Relaxed surfaces of Te3AuBi4 (R-3m)

Miller indices refer to the conventional cell with roughly a = 4.4 Å, c = 45.9 Å. A slab's termination, or an adsorbate's site, needn't be the most stable one. Unless it was free, the lattice is the bulk crystal's, which may come from another functional.

A (0001) slab (1 Au, 4 Bi and 3 Te atoms), relaxed in r2SCAN+D4 with the first 3 atoms held:
8
Lattice="4.4075 0 0 -2.2038 3.817 0 0 0 27.1567" pbc="T T F"
Te 0 0 12.391
Bi 2.204 1.272 14.125
Te 0 2.545 16.159
Bi 0 0 7.202
Au 2.204 1.272 8.478
Bi 0 2.545 9.771
Bi 0 0 18.214
Te 2.204 1.272 19.907

A (01-12) slab (3 Au, 12 Bi and 9 Te atoms), relaxed in r2SCAN+D4:
24
Lattice="4.4075 0 0 0 15.4995 0 0 0 25.7736" pbc="T T F"
Te 0 3.253 7.409
Bi 2.204 1.402 8.151
Bi 0 8.254 8.248
Au 2.204 6.822 9.178
Te 0 14.519 9.332
Bi 0 5.256 9.944
Bi 2.204 12.21 10
Te 0 10.106 10.573
Te 2.204 2.39 11.114
Bi 0 0.376 11.94
Bi 2.204 7.41 12.109
Au 0 5.87 12.887
Te 2.204 13.619 12.887
Bi 2.204 4.329 13.665
Bi 0 11.364 13.833
Te 2.204 9.349 14.66
Te 0 1.634 15.201
Bi 0 6.484 15.83
Bi 2.204 15.029 15.773
Te 0 12.72 16.441
Au 2.204 4.918 16.596
Bi 0 3.485 17.526
Bi 2.204 10.338 17.623
Te 0 8.487 18.364

A (01-12) slab (5 Au, 20 Bi and 15 Te atoms), relaxed in r2SCAN+D4:
40
Lattice="4.4075 0 0 0 15.4995 0 0 0 33.3041" pbc="T T F"
Te 0 3.458 7.509
Bi 2.204 1.573 8.282
Bi 0 8.353 8.314
Te 0 14.576 9.072
Au 2.204 6.948 9.243
Bi 2.204 12.272 9.79
Bi 0 5.417 10.043
Te 0 10.3 10.648
Te 2.204 2.428 11.115
Bi 0 0.318 11.797
Bi 2.204 7.635 12.138
Te 2.204 13.645 12.688
Au 0 6.126 13
Bi 0 11.451 13.848
Bi 2.204 4.596 13.866
Te 2.204 9.56 14.687
Te 0 1.667 14.842
Bi 2.204 15.178 15.536
Bi 0 6.828 15.865
Au 2.204 5.243 16.652
Te 0 12.993 16.652
Bi 0 3.658 17.439
Bi 2.204 10.807 17.768
Te 0 8.819 18.462
Te 2.204 0.926 18.617
Bi 2.204 5.89 19.438
Bi 0 14.535 19.456
Au 0 4.36 20.304
Te 2.204 12.341 20.616
Bi 2.204 2.851 21.166
Bi 0 10.168 21.507
Te 2.204 8.058 22.189
Te 0 0.186 22.656
Bi 0 5.069 23.261
Bi 2.204 13.713 23.514
Au 2.204 3.538 24.061
Te 0 11.409 24.232
Bi 0 2.133 24.99
Bi 2.204 8.913 25.022
Te 0 7.028 25.795

A (1 1 -2 12) slab (6 Au, 24 Bi and 18 Te atoms), relaxed in r2SCAN+D4:
48
Lattice="7.6341 0 0 2.5447 17.6483 0 0 0 25.7922" pbc="T T F"
Bi 7.543 15.203 7.441
Bi 3.954 2.565 7.631
Te 6.518 12.513 7.905
Te 5.091 16.581 8.11
Te 7.706 7.667 8.237
Au 1.333 3.282 8.276
Bi 6.342 4.258 8.65
Bi 5.329 9.077 9.119
Bi 4 13.963 9.059
Bi 7.541 1.099 9.408
Te 2.562 11.047 9.997
Te 8.95 15.432 10.025
Te 3.908 6.634 10.067
Au 5.098 2.181 10.221
Bi 2.646 3.352 10.786
Bi 1.379 8.106 10.815
Bi 7.72 12.711 10.895
Bi 6.339 17.585 11.344
Te 6.355 9.908 11.805
Te 5.081 14.265 11.801
Au 1.262 1.151 11.899
Te 7.674 5.585 12.086
Bi 6.368 2.235 12.705
Bi 3.699 11.677 12.773
Bi 5.208 7.109 13.02
Bi 2.538 16.55 13.087
Te 8.866 13.2 13.706
Au 7.644 17.635 13.893
Te 3.825 4.521 13.991
Te 2.551 8.877 13.987
Bi 2.567 1.2 14.448
Bi 1.186 6.074 14.898
Bi 7.528 10.68 14.977
Bi 6.261 15.434 15.007
Au 3.808 16.605 15.571
Te 4.998 12.151 15.725
Te 7.59 3.354 15.767
Te 6.344 7.738 15.795
Bi 6.454 0.038 16.385
Bi 4.906 4.823 16.733
Bi 3.577 9.708 16.673
Bi 2.564 14.527 17.142
Au 7.573 15.503 17.516
Te 8.834 11.118 17.555
Te 3.815 2.205 17.682
Te 2.389 6.272 17.887
Bi 4.952 16.22 18.161
Bi 1.364 3.583 18.351

A (0 1 -1 11) slab (4 Au, 16 Bi and 12 Te atoms), relaxed in r2SCAN+D4 with the first 11 atoms held:
32
Lattice="4.4075 0 0 2.2038 20.7278 0 0 0 25.0529" pbc="T T F"
Te 2.204 8.607 10.857
Bi 4.408 10.745 11.09
Te 2.204 13.105 11.525
Bi 4.408 15.464 11.96
Te 2.204 17.602 12.192
Au 4.408 1.452 12.932
Bi 2.204 3.259 12.861
Bi 4.408 20.374 13.004
Te 4.408 6.03 13.673
Bi 2.204 8.168 13.905
Te 4.408 10.527 14.34
Bi 2.206 5.031 7.459
Au 4.411 6.756 7.66
Bi 2.208 8.428 7.698
Te 4.408 11.356 8.113
Bi 2.204 13.506 8.525
Te 4.408 15.762 8.802
Bi 2.204 18.216 9.226
Te 4.408 20.2 9.612
Au 2.205 3.994 10.133
Bi 4.409 2.169 10.189
Bi 4.408 5.711 10.331
Bi 2.203 12.958 14.9
Te 4.407 15.058 15.06
Bi 4.407 0.597 15.679
Bi 2.202 17.895 15.69
Au 4.407 19.533 15.686
Te 2.205 3.383 16.426
Bi 4.408 5.359 16.613
Te 2.204 7.906 16.986
Bi 4.408 10.146 17.421
Te 2.204 12.303 17.767

A (21-34) slab (8 Au, 32 Bi and 24 Te atoms), relaxed in r2SCAN+D4:
64
Lattice="11.6613 0 0 -1.6659 15.4097 0 0 0 27.3292" pbc="T T F"
Te 3.267 3.515 7.364
Bi 5.559 1.812 8.136
Bi -0.602 8.821 8.298
Te 6.685 15.214 8.646
Te 10.737 3.662 8.729
Au 1.88 7.611 8.877
Bi 4.367 6.456 9.147
Bi 1.549 2.183 9.285
Bi 6.518 8.677 9.392
Bi 9.16 12.911 9.408
Te -0.027 11.351 9.918
Te 4.163 0.05 9.985
Au 9.088 7.802 9.988
Te 6.678 3.702 10.139
Bi 9.197 1.917 10.562
Bi -0.143 6.509 10.573
Bi 5.125 13.579 10.656
Bi 2.572 9.073 11.205
Te 7.47 11.751 11.431
Te 9.982 15.271 11.366
Te 2.427 3.845 11.62
Au 5.011 7.767 11.638
Bi 7.544 6.623 11.98
Bi 4.938 2.175 12.225
Bi 0.838 13.352 12.32
Bi 10.077 9.303 12.441
Te 7.486 0.157 12.936
Te 3.361 11.818 12.868
Au 0.767 7.873 12.976
Te 10.013 4.078 13.091
Bi 3.254 6.623 13.491
Bi 0.722 2.16 13.62
Bi 8.441 13.79 13.71
Bi 5.909 9.327 13.838
Te -0.85 11.872 14.238
Te 3.343 0.383 14.393
Au 8.396 8.077 14.354
Te 5.801 4.132 14.462
Bi 10.747 6.647 14.888
Bi 8.324 2.598 15.01
Bi 4.224 13.775 15.104
Bi 1.618 9.327 15.349
Au 4.151 8.183 15.691
Te 6.735 12.105 15.709
Te 1.693 4.199 15.899
Te 10.842 0.679 15.963
Bi 6.59 6.877 16.124
Bi 4.038 2.371 16.673
Bi 9.305 9.441 16.757
Bi -0.034 14.033 16.767
Te 2.485 12.248 17.19
Te 6.665 0.49 17.345
Au 0.074 8.148 17.341
Te 9.19 4.599 17.412
Bi 0.002 3.039 17.921
Bi 2.645 7.273 17.937
Bi 7.613 13.767 18.044
Bi 4.796 9.494 18.183
Au 7.282 8.339 18.452
Te 10.087 12.288 18.6
Te 2.477 0.736 18.683
Bi 9.765 7.129 19.031
Bi 3.604 14.137 19.193
Te 5.895 12.435 19.965

A (1 1 -2 18) slab (7 Au, 28 Bi and 21 Te atoms), relaxed in r2SCAN+D4:
56
Lattice="7.6341 0 0 2.5447 20.2138 0 0 0 26.1413" pbc="T T F"
Te 7.707 11.372 7.31
Bi 7.593 5.192 7.522
Te 6.412 16.192 7.926
Bi 7.467 18.899 7.939
Au 4.959 5.775 8.313
Bi 5.31 12.556 8.298
Bi 2.34 6.648 8.774
Te 5.055 20.206 8.804
Bi 3.677 3.332 8.988
Te 3.914 10.054 8.993
Bi 3.922 17.389 9.382
Te 2.527 14.509 9.593
Au 1.224 4.242 9.895
Bi 8.984 11.369 9.966
Te 8.872 18.702 10.537
Bi 7.574 1.847 10.625
Bi 6.426 5.332 10.695
Te 7.69 8.683 10.764
Bi 7.718 15.846 10.836
Te 6.336 12.962 11.202
Au 5.059 2.931 11.425
Bi 5.155 9.987 11.874
Te 5.035 17.257 12.093
Bi 3.809 0.468 12.226
Bi 2.536 3.893 12.328
Te 3.846 7.299 12.426
Bi 3.729 14.491 12.535
Au 1.272 1.457 13.071
Te 2.545 11.564 13.071
Bi 1.361 8.638 13.606
Te 8.877 15.83 13.716
Bi 2.554 19.236 13.813
Bi 6.37 2.447 13.916
Te 7.688 5.872 14.048
Bi 7.569 13.141 14.267
Au 7.665 20.198 14.716
Te 6.388 10.167 14.94
Bi 5.006 7.283 15.306
Te 5.034 14.446 15.378
Bi 6.298 17.797 15.447
Bi 2.604 1.068 15.516
Te 3.851 4.427 15.605
Bi 3.74 11.76 16.176
Au 3.866 18.886 16.246
Te 2.562 8.62 16.548
Bi 1.167 5.739 16.759
Te 8.81 13.074 17.148
Bi 9.046 19.796 17.153
Te 7.668 2.922 17.337
Bi 2.749 16.48 17.367
Bi 7.413 10.573 17.844
Au 7.765 17.353 17.828
Bi 5.257 4.23 18.202
Te 6.311 6.936 18.215
Bi 5.131 17.936 18.619
Te 5.017 11.757 18.832

A (12-38) slab (8 Au, 32 Bi and 24 Te atoms), relaxed in r2SCAN+D4:
64
Lattice="11.6613 0 0 3.3318 15.7658 0 0 0 24.5596" pbc="T T F"
Bi 5.014 6.815 7.375
Te 2.431 9.471 7.375
Bi 11.667 11.123 7.365
Te 9.148 13.541 7.365
Bi 10.085 4.624 7.539
Te 0.842 1.661 7.583
Bi 6.495 15.452 7.631
Au 7.551 5.69 7.687
Bi 12.321 6.491 8.537
Au 3.142 5.254 8.718
Bi 7.626 11.321 8.671
Te 5.043 13.204 8.704
Te 8.319 1.236 8.775
Te 9.979 9.263 8.76
Bi 14.117 15.402 8.8
Bi 5.605 3.957 8.886
Te 5.787 8.625 9.849
Bi 3.329 10.291 10.017
Te 12.476 12.559 10.027
Bi 10.084 14.775 10.017
Bi 1.675 3.388 10.176
Te 4.189 0.734 10.288
Au 10.894 4.733 10.307
Bi 8.493 6.081 10.318
Bi 4.231 5.711 11.454
Te 8.271 12.215 11.466
Te 11.628 0.288 11.614
Bi 9.107 2.958 11.622
Au 6.652 4.362 11.593
Te 13.315 8.337 11.552
Bi 10.962 10.291 11.616
Bi 5.87 14.317 11.754
Bi 6.624 9.821 12.806
Bi 11.717 5.415 12.938
Te 9.195 8.084 12.946
Bi 13.194 13.848 12.944
Te 7.509 0.036 13.008
Au 2.51 4.011 12.967
Bi 4.931 2.662 13.105
Te 4.224 11.924 13.094
Bi 0.669 2.291 14.242
Au 9.929 3.64 14.252
Te 4.973 7.638 14.271
Bi 7.488 4.985 14.384
Bi 2.411 9.363 14.542
Te 11.68 11.58 14.533
Bi 9.165 13.847 14.542
Te 6.707 15.513 14.711
Bi 3.558 4.416 15.673
Au 6.02 3.119 15.841
Te 12.504 7.136 15.785
Bi 10.039 8.737 15.76
Te 14.176 14.876 15.8
Te 7.452 10.934 15.855
Bi 4.868 12.817 15.888
Bi 8.503 1.881 16.023
Au 1.612 2.683 16.873
Bi 6 8.686 16.928
Bi 10.739 3.748 17.021
Te 8.321 6.712 16.977
Bi 4.149 1.558 17.185
Te 3.347 10.598 17.195
Bi 12.489 13.015 17.195
Te 10.063 14.668 17.185

A (10-14) slab (3 Au, 12 Bi and 9 Te atoms), relaxed in r2SCAN+D4:
24
Lattice="4.4075 0 0 0 16.114 0 0 0 25.2473" pbc="T T F"
Bi 0 10.86 7.434
Bi 2.204 6.558 7.69
Te 0 13.448 8.784
Te 2.204 9.567 8.962
Te 2.204 1.754 9.071
Au 0 5.792 9.141
Bi 2.204 4.582 10.368
Bi 0 0.453 10.678
Bi 2.204 12.363 10.771
Bi 0 7.825 11.238
Te 0 10.973 12.518
Au 2.204 6.851 12.624
Te 2.204 14.908 12.624
Te 0 2.73 12.73
Bi 0 5.878 14.009
Bi 2.204 1.34 14.477
Bi 0 13.249 14.569
Bi 2.204 9.12 14.879
Au 0 7.911 16.106
Te 2.204 11.949 16.177
Te 2.204 4.136 16.285
Te 0 0.255 16.463
Bi 2.204 7.144 17.557
Bi 0 2.843 17.814
